Relaxed crystal structures

Be7B3 (Im-3m), relaxed in r2SCAN:
{"group": "Im-3m", "cell": {"a": 6.722}, "sites": [["B", "12e", 0.3503, 0, 0], ["Be", "12d", 0.25, 0, 0.5], ["Be", "16f", 0.1595, 0.1595, 0.1595]]}

Li4Be3B3 (Im-3m), relaxed in r2SCAN:
{"group": "Im-3m", "cell": {"a": 7.219}, "sites": [["B", "12e", 0.3827, 0, 0], ["Be", "12d", 0.25, 0, 0.5], ["Li", "16f", 0.1617, 0.1617, 0.1617]]}

Ni3Zn3Ge4 (Im-3m), relaxed in r2SCAN:
{"group": "Im-3m", "cell": {"a": 8.356}, "sites": [["Ni", "12e", 0.3406, 0, 0], ["Zn", "12d", 0.25, 0, 0.5], ["Ge", "16f", 0.1636, 0.1636, 0.1636]]}

Cu3Ga3Al4 (Im-3m), relaxed in r2SCAN:
{"group": "Im-3m", "cell": {"a": 8.561}, "sites": [["Cu", "12e", 0.344, 0, 0], ["Ga", "12d", 0.25, 0, 0.5], ["Al", "16f", 0.1632, 0.1632, 0.1632]]}
